Relaxed structures from a DFT study of S on C's site at the Si core of the basal 90° Shockley partial in SiC (P63mc)

They can include metastable forms and reference structures, such as a clean host or a free molecule. Learned potentials proposed many of the starting structures, and made any amorphous part.

The defect in the dipole's cell (C447SSi448, charge -2), relaxed in r2SCAN:
896
Lattice="19.5527 -20.1928 -1.5565 17.7566 20.1928 1.5522 0 0 12.3107" pbc="T T T"
Si 8.97 -2.386 -0.184
C 8.887 -5.505 -0.063
C 17.595 -17.961 -0.008
Si 19.38 -17.337 -0.006
C 19.466 -15.444 -0.008
Si 15.961 -14.784 -0.012
Si 21.25 -14.824 -0.009
C 15.986 -12.894 -0.01
C 21.294 -12.919 -0.012
Si 14.218 -12.271 -0.012
Si 19.521 -12.287 -0.011
Si 24.857 -12.31 -0.019
C 14.208 -10.396 -0.012
C 19.523 -10.393 -0.01
C 24.866 -10.397 -0.013
Si 12.432 -9.79 -0.015
Si 17.745 -9.764 -0.01
Si 23.083 -9.756 -0.011
Si 28.432 -9.76 -0.015
C 12.41 -7.915 -0.019
C 17.718 -7.871 -0.009
C 23.071 -7.846 -0.008
C 28.44 -7.83 -0.009
Si 8.882 -7.355 -0.036
Si 14.17 -7.282 -0.011
Si 19.487 -7.24 -0.008
Si 24.851 -7.202 -0.009
Si 30.233 -7.203 -0.016
C 14.126 -5.405 -0.007
C 19.43 -5.351 -0.005
C 24.819 -5.294 -0.006
C 30.26 -5.287 -0.018
Si 10.641 -4.887 -0.018
Si 5.407 -4.813 -0.02
Si 15.87 -4.747 -0.004
Si 21.195 -4.705 -0.006
Si 32.086 -4.693 -0.008
Si 26.603 -4.64 -0.005
C 10.649 -3.056 -0.008
C 5.489 -2.927 -0.017
C 15.768 -2.857 0.004
C 21.076 -2.814 -0.007
C 32.173 -2.798 -0.008
C 26.533 -2.707 0.021
Si 13.984 -2.253 0.005
Si 3.789 -2.236 0.012
Si 19.259 -2.198 -0.001
Si 24.637 -2.101 0.007
Si 30.396 -2.088 -0.017
C 13.777 -0.366 0.03
C 19.04 -0.314 0.003
C 36.022 -0.303 0.001
C 4.056 -0.346 0.074
Si 5.929 0.246 0.125
Si 11.984 0.23 0.073
Si 9.4 0.206 1.203
C 8.069 -3.028 1.364
C 8.964 2.096 1.415
C 20.24 -17.977 1.538
C 22.127 -15.463 1.531
C 16.821 -15.425 1.529
Si 23.923 -14.851 1.524
Si 18.597 -14.806 1.529
C 13.335 -12.877 1.526
C 18.636 -12.907 1.528
C 23.961 -12.937 1.522
Si 16.868 -12.278 1.528
Si 22.185 -12.295 1.527
C 11.551 -10.41 1.524
C 16.863 -10.393 1.528
C 22.192 -10.393 1.528
C 27.539 -10.408 1.523
Si 9.775 -9.81 1.52
Si 15.087 -9.774 1.527
Si 20.409 -9.761 1.529
Si 25.759 -9.755 1.526
C 9.764 -7.943 1.51
C 15.061 -7.891 1.526
C 20.388 -7.861 1.531
C 25.758 -7.833 1.53
Si 11.528 -7.325 1.525
Si 16.822 -7.255 1.53
Si 22.164 -7.225 1.531
Si 27.543 -7.187 1.532
C 6.255 -5.458 1.516
C 11.506 -5.464 1.53
C 16.768 -5.37 1.534
C 22.113 -5.331 1.533
C 27.543 -5.258 1.54
Si 8.027 -4.877 1.458
Si 13.238 -4.787 1.531
Si 18.522 -4.725 1.535
Si 23.886 -4.674 1.533
Si 29.383 -4.653 1.532
C 2.889 -2.873 1.543
C 13.163 -2.896 1.543
C 18.405 -2.833 1.538
C 23.769 -2.782 1.533
C 29.415 -2.745 1.533
Si 6.37 -2.357 1.528
Si 11.392 -2.31 1.528
Si 16.605 -2.216 1.544
Si 21.929 -2.173 1.535
Si 33.126 -2.169 1.534
C 21.677 -0.297 1.534
C 33.411 -0.284 1.532
Si 19.886 0.325 1.541
Si 35.19 0.34 1.543
Si 25.164 0.41 1.535
Si 30.147 0.487 1.497
C 19.719 2.219 1.543
C 30.118 2.348 1.544
Si 5.18 2.798 1.547
Si 10.747 2.758 1.517
Si 16.148 2.821 1.547
Si 21.47 2.856 1.542
Si 31.897 2.923 1.542
C 5.253 4.699 1.537
C 10.687 4.661 1.532
C 16.065 4.713 1.543
C 21.395 4.745 1.543
C 31.946 4.803 1.54
Si 7.057 5.309 1.51
Si 12.467 5.316 1.54
Si 17.836 5.354 1.543
Si 23.152 5.389 1.544
Si 28.429 5.451 1.542
C 7.083 7.231 1.527
C 12.444 7.227 1.542
C 17.797 7.25 1.543
C 23.119 7.274 1.542
C 28.429 7.321 1.54
Si 10.655 7.855 1.539
Si 16.013 7.869 1.543
Si 21.344 7.881 1.542
Si 26.655 7.911 1.542
C 10.657 9.773 1.543
C 16.006 9.764 1.544
C 21.33 9.761 1.541
C 26.645 9.774 1.535
Si 14.229 10.403 1.545
Si 19.559 10.393 1.543
Si 24.869 10.379 1.537
C 24.865 12.248 1.534
C 14.251 12.308 1.548
C 19.572 12.284 1.545
Si 16.04 12.929 1.548
Si 21.347 12.896 1.542
C 21.389 14.778 1.544
Si 27.533 -2.282 1.558
C 11.15 -0.421 1.594
C 1.35 -0.317 1.556
C 16.381 -0.331 1.561
Si 3.153 0.306 1.57
Si 14.563 0.285 1.585
C 3.357 2.195 1.554
C 14.375 2.179 1.552
C 24.93 2.318 1.553
Si 26.671 2.902 1.564
C 26.681 4.797 1.556
C 16.097 14.821 1.551
Si 17.892 15.45 1.551
C 18.007 17.344 1.558
Si 16.259 17.997 1.557
S 28.021 -0.154 1.657
C 6.743 -0.523 1.761
C 8.274 -0.527 2.474
Si 8.805 -2.357 2.907
Si 8.881 -7.342 3.044
C 8.876 -5.481 3.02
Si 10.615 -4.832 3.05
C 30.831 -0.224 3.05
Si 7.938 2.721 2.974
C 7.956 4.644 3.028
C 17.585 -17.961 3.071
Si 19.373 -17.339 3.074
C 19.462 -15.445 3.07
Si 15.962 -14.781 3.068
Si 21.248 -14.822 3.068
C 15.987 -12.893 3.067
C 21.292 -12.918 3.066
Si 14.217 -12.277 3.068
Si 19.52 -12.287 3.068
Si 24.859 -12.312 3.059
C 14.209 -10.402 3.066
C 19.522 -10.393 3.069
C 24.867 -10.398 3.065
Si 12.434 -9.796 3.062
Si 17.744 -9.765 3.069
Si 23.083 -9.758 3.067
Si 28.431 -9.759 3.063
C 12.417 -7.926 3.059
C 17.717 -7.872 3.069
C 23.07 -7.848 3.07
C 28.44 -7.83 3.071
Si 14.172 -7.283 3.064
Si 19.486 -7.241 3.071
Si 24.85 -7.204 3.07
Si 30.232 -7.203 3.076
C 14.129 -5.405 3.066
C 19.429 -5.352 3.073
C 24.816 -5.299 3.073
C 30.259 -5.285 3.084
Si 5.407 -4.819 3.065
Si 15.87 -4.745 3.073
Si 21.194 -4.707 3.073
Si 32.084 -4.69 3.074
Si 26.599 -4.644 3.09
C 5.495 -2.942 3.074
C 10.572 -2.937 3.057
C 15.764 -2.852 3.08
C 21.071 -2.817 3.075
C 32.169 -2.792 3.079
C 26.528 -2.714 3.091
Si 3.784 -2.246 3.083
Si 13.975 -2.247 3.087
Si 19.256 -2.197 3.078
Si 24.632 -2.113 3.064
Si 30.39 -2.094 3.075
C 13.691 -0.365 3.142
C 3.972 -0.35 3.114
C 19.032 -0.314 3.076
C 24.278 -0.263 3.078
C 36.024 -0.304 3.089
Si 5.762 0.243 3.148
Si 0.515 0.326 3.102
Si 17.237 0.311 3.088
Si 22.508 0.346 3.074
Si 32.598 0.375 3.068
C 6.069 2.132 3.07
C 11.657 2.121 3.088
C 17.062 2.205 3.084
C 22.344 2.239 3.085
C 32.727 2.265 3.08
Si 2.491 2.833 3.095
Si 13.447 2.783 3.091
Si 18.82 2.841 3.08
Si 24.074 2.901 3.079
Si 34.501 2.875 3.082
Si 29.303 3.012 3.093
C 13.375 4.682 3.082
C 18.738 4.729 3.08
C 24.034 4.784 3.089
C 29.311 4.859 3.08
Si 9.757 5.28 3.066
Si 15.155 5.335 3.083
Si 20.5 5.369 3.079
Si 25.791 5.423 3.082
Si 31.085 5.439 3.08
C 9.761 7.209 3.076
C 15.122 7.239 3.082
C 20.462 7.259 3.08
C 25.773 7.298 3.078
Si 7.98 7.863 3.07
Si 13.333 7.861 3.082
Si 18.683 7.876 3.081
Si 23.998 7.894 3.078
Si 29.316 7.917 3.078
C 13.331 9.767 3.084
C 18.672 9.763 3.082
C 23.985 9.764 3.077
Si 11.552 10.421 3.082
Si 16.898 10.398 3.083
Si 22.213 10.386 3.08
C 11.568 12.344 3.086
C 16.919 12.295 3.086
C 22.217 12.267 3.08
Si 18.699 12.917 3.085
Si 23.99 12.866 3.073
Si 13.367 12.952 3.087
C 13.413 14.848 3.09
C 18.754 14.805 3.088
Si 20.538 15.427 3.086
Si 15.224 15.465 3.091
C 15.334 17.36 3.095
Si 18.912 17.982 3.098
Si 11.815 0.22 3.189
C 27.552 2.376 3.158
Si 27.876 0.634 3.699
Si 8.335 0.215 4.295
C 8.055 -3.007 4.497
Si 30.01 0.55 4.528
C 8.794 2.082 4.505
C 20.236 -17.978 4.611
Si 22.039 -17.359 4.615
C 22.125 -15.462 4.606
C 16.814 -15.431 4.608
Si 18.592 -14.811 4.609
Si 23.922 -14.849 4.598
C 13.328 -12.887 4.606
C 18.633 -12.911 4.607
C 23.961 -12.937 4.598
Si 16.865 -12.281 4.608
Si 22.184 -12.296 4.604
C 11.552 -10.409 4.601
C 16.862 -10.395 4.607
C 22.192 -10.394 4.606
C 27.539 -10.409 4.6
Si 9.774 -9.81 4.594
Si 15.087 -9.774 4.605
Si 20.409 -9.761 4.607
Si 25.759 -9.754 4.604
C 9.764 -7.945 4.582
C 15.06 -7.889 4.605
C 20.388 -7.861 4.609
C 25.758 -7.832 4.609
Si 11.527 -7.323 4.589
Si 16.821 -7.255 4.608
Si 22.164 -7.225 4.61
Si 27.544 -7.183 4.613
C 6.256 -5.464 4.597
C 11.504 -5.458 4.583
C 16.766 -5.37 4.611
C 22.114 -5.33 4.613
C 27.533 -5.255 4.624
Si 8.018 -4.869 4.556
Si 13.245 -4.797 4.605
Si 18.521 -4.725 4.613
Si 23.889 -4.674 4.615
Si 29.335 -4.606 4.613
C 2.892 -2.868 4.624
C 13.178 -2.917 4.615
C 18.403 -2.833 4.616
C 23.781 -2.781 4.616
C 29.33 -2.625 4.613
Si 11.411 -2.363 4.628
Si 6.374 -2.297 4.61
Si 16.605 -2.216 4.62
Si 21.928 -2.171 4.614
Si 33.127 -2.168 4.614
C 1.366 -0.318 4.649
C 16.393 -0.33 4.626
C 21.639 -0.296 4.606
C 33.38 -0.28 4.622
Si 14.587 0.287 4.642
Si 19.863 0.325 4.616
Si 35.174 0.343 4.624
Si 25.048 0.381 4.617
C 3.371 2.19 4.638
C 14.391 2.181 4.625
C 19.707 2.22 4.62
C 24.946 2.283 4.629
C 30.159 2.4 4.626
Si 10.677 2.686 4.6
Si 5.2 2.784 4.63
Si 16.155 2.824 4.623
Si 21.455 2.861 4.615
Si 31.912 2.946 4.621
C 10.654 4.621 4.611
C 5.259 4.689 4.617
C 16.069 4.714 4.621
C 21.39 4.749 4.618
C 26.662 4.842 4.637
C 31.952 4.816 4.619
Si 7.064 5.295 4.589
Si 12.45 5.296 4.617
Si 17.839 5.355 4.62
Si 23.143 5.406 4.615
Si 28.431 5.448 4.626
C 7.085 7.223 4.605
C 12.437 7.216 4.619
C 17.798 7.251 4.62
C 23.115 7.285 4.616
C 28.43 7.317 4.62
Si 10.653 7.855 4.615
Si 16.014 7.87 4.62
Si 21.341 7.885 4.618
Si 26.653 7.909 4.615
C 10.657 9.774 4.619
C 16.007 9.764 4.622
C 21.327 9.764 4.619
C 26.644 9.772 4.61
Si 14.229 10.405 4.622
Si 19.557 10.394 4.621
Si 24.869 10.381 4.614
C 14.251 12.31 4.625
C 19.571 12.284 4.623
C 24.866 12.253 4.611
Si 16.04 12.93 4.625
Si 21.346 12.896 4.62
C 16.097 14.822 4.628
C 21.388 14.776 4.622
Si 17.892 15.45 4.629
C 18.008 17.346 4.636
Si 16.258 17.998 4.635
Si 27.366 -2.064 4.664
C 6.592 -0.402 4.69
Si 3.18 0.301 4.672
Si 26.654 2.989 4.665
C 11.02 -0.534 4.838
C 26.809 -0.247 4.836
C 9.478 -0.554 5.515
Si 8.971 -2.386 5.972
C 17.585 -17.964 6.147
Si 19.375 -17.341 6.15
C 19.462 -15.447 6.147
Si 15.947 -14.797 6.145
Si 21.248 -14.825 6.146
C 15.978 -12.903 6.144
C 21.292 -12.92 6.144
Si 14.213 -12.276 6.143
Si 19.519 -12.289 6.145
Si 24.857 -12.31 6.137
C 14.207 -10.4 6.142
C 19.522 -10.394 6.145
C 24.866 -10.398 6.142
Si 12.431 -9.79 6.14
Si 17.744 -9.765 6.145
Si 23.083 -9.756 6.145
Si 28.432 -9.762 6.14
C 12.41 -7.915 6.136
C 17.717 -7.872 6.146
C 23.072 -7.847 6.148
C 28.442 -7.836 6.146
Si 8.882 -7.355 6.119
Si 14.169 -7.282 6.144
Si 19.485 -7.241 6.148
Si 24.853 -7.201 6.149
Si 30.233 -7.205 6.139
C 8.887 -5.505 6.093
C 14.126 -5.404 6.148
C 30.259 -5.291 6.136
Si 10.642 -4.887 6.137
Si 5.407 -4.813 6.135
Si 32.081 -4.689 6.147
C 10.649 -3.056 6.148
C 5.49 -2.928 6.138
C 32.166 -2.788 6.144
Si 30.381 -2.105 6.137
C 24.202 -0.263 6.136
C 30.686 -0.222 6.106
Si 22.458 0.347 6.143
Si 32.519 0.373 6.141
C 11.684 2.122 6.144
Si 7.949 2.724 6.092
Si 24.052 2.932 6.148
C 7.959 4.646 6.127
Si 9.758 5.283 6.146
Si 7.98 7.863 6.147
C 19.427 -5.352 6.151
C 24.822 -5.294 6.155
Si 15.87 -4.747 6.151
Si 21.192 -4.707 6.151
Si 26.61 -4.625 6.18
C 15.768 -2.856 6.159
C 21.067 -2.815 6.153
C 26.549 -2.701 6.228
Si 13.984 -2.253 6.161
Si 3.789 -2.236 6.168
Si 19.252 -2.196 6.157
Si 24.621 -2.118 6.173
C 13.777 -0.365 6.186
C 4.058 -0.347 6.23
C 19.024 -0.313 6.164
C 36.013 -0.303 6.162
Si 11.985 0.23 6.228
Si 0.501 0.327 6.173
Si 17.224 0.31 6.173
C 6.099 2.141 6.186
C 17.058 2.204 6.166
C 22.331 2.245 6.153
C 32.71 2.258 6.161
C 27.5 2.358 6.207
Si 13.46 2.795 6.155
Si 18.817 2.84 6.161
Si 29.267 2.947 6.176
Si 34.491 2.87 6.162
C 13.38 4.689 6.157
C 18.737 4.729 6.16
C 24.024 4.804 6.151
C 29.296 4.822 6.165
Si 15.158 5.338 6.158
Si 20.5 5.37 6.158
Si 31.071 5.424 6.159
Si 25.777 5.453 6.164
C 9.762 7.211 6.153
C 15.124 7.24 6.159
C 20.462 7.26 6.158
C 25.767 7.318 6.156
Si 13.334 7.86 6.157
Si 18.683 7.876 6.159
Si 23.992 7.902 6.156
Si 29.315 7.919 6.156
C 13.333 9.765 6.159
C 18.671 9.763 6.16
C 23.982 9.77 6.154
Si 11.554 10.416 6.159
Si 16.898 10.398 6.161
Si 22.21 10.388 6.157
C 11.573 12.333 6.163
C 16.918 12.296 6.164
C 22.216 12.268 6.158
Si 18.699 12.918 6.163
Si 23.99 12.864 6.152
Si 13.367 12.951 6.164
C 13.416 14.849 6.167
C 18.754 14.806 6.166
Si 20.538 15.429 6.165
Si 15.224 15.468 6.167
C 15.334 17.364 6.171
Si 18.914 17.982 6.178
Si 5.93 0.246 6.28
Si 27.123 0.543 6.519
Si 9.4 0.206 7.359
C 8.07 -3.028 7.519
Si 8.027 -4.877 7.613
Si 25.05 0.531 7.596
C 8.964 2.096 7.57
C 20.239 -17.979 7.691
C 22.126 -15.464 7.686
C 16.814 -15.432 7.684
Si 23.923 -14.851 7.679
Si 18.592 -14.81 7.684
C 13.332 -12.881 7.682
C 18.632 -12.91 7.683
C 23.961 -12.938 7.677
Si 16.864 -12.282 7.682
Si 22.184 -12.296 7.682
C 11.551 -10.407 7.679
C 16.862 -10.396 7.682
C 22.192 -10.394 7.683
C 27.54 -10.41 7.678
Si 9.774 -9.809 7.676
Si 15.087 -9.775 7.681
Si 20.409 -9.762 7.684
Si 25.76 -9.755 7.681
C 9.763 -7.943 7.666
C 15.061 -7.891 7.681
C 20.387 -7.861 7.686
C 25.76 -7.835 7.686
Si 11.528 -7.326 7.68
Si 16.822 -7.256 7.685
Si 22.163 -7.226 7.687
Si 27.547 -7.191 7.688
C 6.255 -5.458 7.672
C 11.506 -5.464 7.685
C 16.767 -5.37 7.689
C 22.11 -5.333 7.69
C 27.555 -5.275 7.695
Si 13.238 -4.786 7.686
Si 18.521 -4.725 7.691
Si 23.884 -4.678 7.691
Si 29.383 -4.655 7.689
C 2.889 -2.873 7.698
C 13.163 -2.896 7.699
C 18.402 -2.833 7.696
C 23.759 -2.787 7.695
C 29.451 -2.761 7.692
Si 6.37 -2.357 7.683
Si 11.392 -2.31 7.683
Si 16.602 -2.215 7.702
Si 21.922 -2.174 7.694
Si 33.116 -2.17 7.691
Si 27.65 -2.102 7.727
C 11.15 -0.421 7.749
C 1.351 -0.318 7.709
C 16.378 -0.33 7.721
C 21.658 -0.293 7.696
C 33.354 -0.281 7.681
Si 3.153 0.306 7.725
Si 14.561 0.285 7.743
Si 19.871 0.327 7.702
Si 35.161 0.34 7.694
Si 29.94 0.396 7.698
C 3.357 2.194 7.709
C 14.375 2.179 7.708
C 19.713 2.221 7.7
C 30.086 2.286 7.708
C 24.893 2.391 7.7
Si 5.181 2.797 7.702
Si 10.747 2.758 7.672
Si 16.148 2.822 7.704
Si 21.46 2.863 7.698
Si 31.863 2.892 7.704
Si 26.637 3.023 7.724
C 5.253 4.699 7.692
C 10.687 4.661 7.687
C 16.065 4.713 7.7
C 21.392 4.749 7.699
C 31.928 4.781 7.698
C 26.657 4.871 7.705
Si 7.057 5.309 7.665
Si 12.467 5.316 7.696
Si 17.837 5.354 7.699
Si 23.144 5.403 7.7
Si 28.428 5.46 7.699
C 7.083 7.231 7.683
C 12.445 7.227 7.697
C 17.798 7.25 7.699
C 23.117 7.284 7.697
C 28.429 7.327 7.694
Si 10.656 7.854 7.694
Si 16.013 7.869 7.699
Si 21.341 7.885 7.697
Si 26.652 7.917 7.695
C 10.658 9.772 7.698
C 16.006 9.764 7.7
C 21.328 9.764 7.697
C 26.644 9.779 7.689
Si 14.228 10.403 7.7
Si 19.558 10.395 7.699
Si 24.867 10.381 7.693
C 24.864 12.249 7.689
C 14.25 12.309 7.702
C 19.571 12.285 7.701
Si 16.039 12.93 7.703
Si 21.346 12.898 7.698
C 16.095 14.823 7.706
C 21.389 14.779 7.699
Si 17.891 15.451 7.706
C 18.004 17.345 7.713
Si 16.255 17.998 7.712
C 28.175 -0.259 7.771
C 6.744 -0.523 7.916
C 8.275 -0.527 8.629
Si 8.805 -2.357 9.062
Si 7.938 2.721 9.129
C 17.588 -17.963 9.222
Si 19.374 -17.34 9.227
C 19.463 -15.445 9.223
Si 15.959 -14.784 9.224
Si 21.248 -14.822 9.222
C 15.986 -12.894 9.223
C 21.292 -12.918 9.221
Si 14.217 -12.275 9.221
Si 19.519 -12.288 9.222
Si 24.859 -12.312 9.214
C 14.21 -10.4 9.22
C 19.522 -10.393 9.223
C 24.867 -10.399 9.22
Si 12.434 -9.795 9.218
Si 17.743 -9.765 9.222
Si 23.084 -9.757 9.222
Si 28.432 -9.761 9.219
C 12.416 -7.925 9.214
C 17.717 -7.872 9.224
C 23.073 -7.846 9.225
C 28.442 -7.836 9.226
Si 8.881 -7.342 9.2
Si 14.171 -7.283 9.219
Si 19.486 -7.241 9.226
Si 24.854 -7.2 9.224
Si 30.233 -7.205 9.231
C 8.876 -5.481 9.176
C 14.129 -5.406 9.221
C 19.428 -5.352 9.229
C 24.825 -5.293 9.224
C 30.262 -5.291 9.24
Si 5.407 -4.819 9.221
Si 10.615 -4.832 9.205
Si 15.869 -4.746 9.228
Si 21.192 -4.706 9.229
Si 32.086 -4.694 9.232
Si 26.614 -4.625 9.217
C 5.495 -2.942 9.229
C 10.572 -2.937 9.213
C 15.763 -2.853 9.237
C 21.069 -2.815 9.233
C 32.181 -2.801 9.24
C 26.56 -2.702 9.202
Si 3.784 -2.246 9.238
Si 13.974 -2.247 9.243
Si 19.255 -2.198 9.235
Si 24.658 -2.114 9.202
Si 30.408 -2.102 9.237
C 19.034 -0.314 9.24
C 36.018 -0.304 9.232
C 24.339 -0.24 9.172
C 30.773 -0.243 9.235
Si 17.238 0.311 9.248
Si 22.523 0.353 9.215
Si 32.541 0.363 9.237
C 6.069 2.132 9.225
C 11.657 2.121 9.243
C 17.064 2.205 9.241
C 22.342 2.246 9.238
C 32.714 2.254 9.236
C 27.503 2.425 9.244
Si 2.49 2.832 9.249
Si 13.447 2.783 9.247
Si 18.821 2.842 9.239
Si 34.49 2.868 9.237
Si 29.276 2.985 9.243
C 7.955 4.643 9.183
C 13.375 4.682 9.237
C 18.739 4.73 9.238
C 24.027 4.805 9.248
C 29.304 4.85 9.231
Si 9.758 5.28 9.221
Si 15.155 5.335 9.239
Si 20.502 5.37 9.239
Si 31.075 5.431 9.237
Si 25.78 5.457 9.245
C 9.761 7.208 9.231
C 15.122 7.239 9.238
C 20.463 7.26 9.237
C 25.768 7.321 9.236
Si 7.98 7.862 9.225
Si 13.333 7.861 9.238
Si 18.684 7.876 9.237
Si 23.993 7.903 9.237
Si 29.316 7.92 9.233
C 13.332 9.767 9.239
C 18.672 9.763 9.238
C 23.982 9.77 9.233
Si 11.553 10.42 9.237
Si 16.898 10.398 9.239
Si 22.211 10.389 9.235
C 11.568 12.342 9.241
C 16.918 12.296 9.241
C 22.216 12.269 9.236
Si 18.699 12.917 9.24
Si 23.989 12.867 9.229
Si 13.366 12.952 9.241
C 13.412 14.849 9.243
C 18.753 14.806 9.243
Si 20.538 15.427 9.241
Si 15.221 15.468 9.245
C 15.328 17.365 9.249
C 13.69 -0.365 9.299
C 3.973 -0.35 9.268
Si 5.763 0.243 9.303
Si 11.814 0.22 9.345
Si 0.511 0.324 9.251
Si 24.061 2.931 9.253
Si 18.912 17.982 9.253
Si 27.8 0.593 9.378
Si 8.334 0.215 10.451
C 9.764 -7.946 10.738
Si 11.527 -7.323 10.745
C 11.504 -5.458 10.738
Si 8.018 -4.869 10.712
C 8.055 -3.007 10.652
C 26.824 -0.237 10.705
Si 25.096 0.401 10.749
C 8.793 2.082 10.66
Si 7.064 5.295 10.745
C 20.239 -17.977 10.765
Si 22.04 -17.358 10.769
C 22.126 -15.461 10.76
C 16.82 -15.427 10.762
Si 18.596 -14.809 10.764
Si 23.922 -14.849 10.753
C 13.334 -12.876 10.761
C 18.635 -12.909 10.762
C 23.961 -12.937 10.753
Si 16.868 -12.278 10.762
Si 22.185 -12.295 10.759
C 11.552 -10.409 10.757
C 16.863 -10.393 10.761
C 22.192 -10.393 10.761
C 27.539 -10.409 10.755
Si 9.775 -9.81 10.751
Si 15.087 -9.773 10.759
Si 20.41 -9.76 10.762
Si 25.76 -9.754 10.758
C 15.06 -7.889 10.76
C 20.389 -7.859 10.764
C 25.759 -7.832 10.763
Si 16.822 -7.255 10.763
Si 22.166 -7.223 10.764
Si 27.545 -7.183 10.762
C 6.256 -5.464 10.753
C 16.766 -5.37 10.767
C 22.118 -5.327 10.766
C 27.535 -5.254 10.766
Si 13.245 -4.797 10.76
Si 18.521 -4.725 10.768
Si 23.894 -4.667 10.761
Si 29.339 -4.603 10.765
C 2.892 -2.868 10.779
C 13.177 -2.917 10.771
C 18.403 -2.834 10.773
C 23.794 -2.77 10.758
C 29.341 -2.624 10.765
Si 11.411 -2.363 10.783
Si 6.374 -2.297 10.765
Si 16.605 -2.216 10.776
Si 21.942 -2.17 10.765
Si 33.134 -2.171 10.77
Si 27.382 -2.055 10.772
C 6.591 -0.402 10.845
C 1.365 -0.318 10.8
C 16.394 -0.331 10.784
C 21.687 -0.292 10.759
C 33.398 -0.285 10.759
Si 3.18 0.301 10.825
Si 14.588 0.287 10.799
Si 19.888 0.326 10.771
Si 35.18 0.341 10.77
Si 29.902 0.544 10.764
C 3.371 2.19 10.792
C 14.391 2.181 10.781
C 19.716 2.22 10.778
C 24.951 2.293 10.775
C 30.149 2.403 10.774
Si 10.677 2.686 10.756
Si 5.2 2.784 10.785
Si 16.156 2.824 10.779
Si 21.464 2.859 10.78
Si 31.9 2.935 10.773
Si 26.652 3.008 10.78
C 10.654 4.621 10.767
C 5.259 4.689 10.772
C 16.069 4.714 10.776
C 21.394 4.748 10.778
C 31.949 4.812 10.775
C 26.662 4.858 10.779
Si 12.45 5.296 10.773
Si 17.839 5.355 10.777
Si 23.147 5.406 10.784
Si 28.434 5.456 10.775
C 7.085 7.223 10.761
C 12.437 7.216 10.774
C 17.799 7.251 10.776
C 23.117 7.285 10.778
C 28.431 7.324 10.773
Si 10.654 7.855 10.771
Si 16.014 7.87 10.776
Si 21.342 7.885 10.776
Si 26.654 7.911 10.777
C 10.658 9.772 10.775
C 16.007 9.764 10.777
C 21.327 9.764 10.775
C 26.644 9.774 10.769
Si 14.229 10.404 10.777
Si 19.557 10.394 10.777
Si 24.869 10.382 10.771
C 14.251 12.309 10.779
C 19.571 12.284 10.778
C 24.866 12.253 10.767
Si 16.04 12.93 10.78
Si 21.345 12.896 10.776
C 16.096 14.822 10.782
C 21.388 14.777 10.778
Si 17.891 15.451 10.784
C 18.006 17.346 10.79
Si 16.256 17.997 10.789
C 11.019 -0.534 10.993
C 9.478 -0.554 11.67
Si 27.884 0.62 11.924
Si 7.948 2.724 12.248
C 24.285 -0.253 12.285
C 30.824 -0.235 12.267
Si 0.505 0.327 12.326
Si 17.233 0.31 12.325
Si 22.524 0.348 12.309
Si 32.587 0.366 12.297
C 6.099 2.142 12.341
C 11.683 2.122 12.299
C 17.061 2.204 12.321
C 22.349 2.24 12.313
C 32.726 2.262 12.313
C 27.529 2.398 12.296
Si 13.46 2.795 12.31
Si 18.821 2.839 12.318
Si 24.082 2.901 12.327
Si 34.502 2.875 12.314
Si 29.291 2.994 12.305
C 7.959 4.646 12.282
C 13.38 4.689 12.312
C 18.738 4.728 12.316
C 24.037 4.785 12.314
C 29.31 4.855 12.317
Si 9.758 5.284 12.301
Si 15.158 5.338 12.313
Si 20.502 5.368 12.316
Si 25.792 5.425 12.331
Si 31.083 5.44 12.312
C 9.762 7.211 12.308
C 15.123 7.24 12.314
C 20.462 7.259 12.315
C 25.774 7.301 12.319
Si 7.98 7.863 12.303
Si 13.334 7.86 12.312
Si 18.684 7.876 12.315
Si 23.998 7.894 12.316
Si 29.317 7.919 12.313
C 13.333 9.765 12.314
C 18.672 9.763 12.316
C 23.985 9.765 12.31
Si 11.554 10.415 12.315
Si 16.898 10.398 12.316
Si 22.213 10.385 12.313
C 11.573 12.332 12.319
C 16.918 12.296 12.319
C 22.217 12.266 12.313
Si 13.368 12.949 12.32
Si 18.699 12.917 12.318
Si 23.99 12.863 12.308
C 13.418 14.844 12.323
C 18.754 14.806 12.321
Si 20.538 15.429 12.32
Si 15.226 15.466 12.324
C 15.339 17.36 12.329
Si 18.914 17.982 12.333
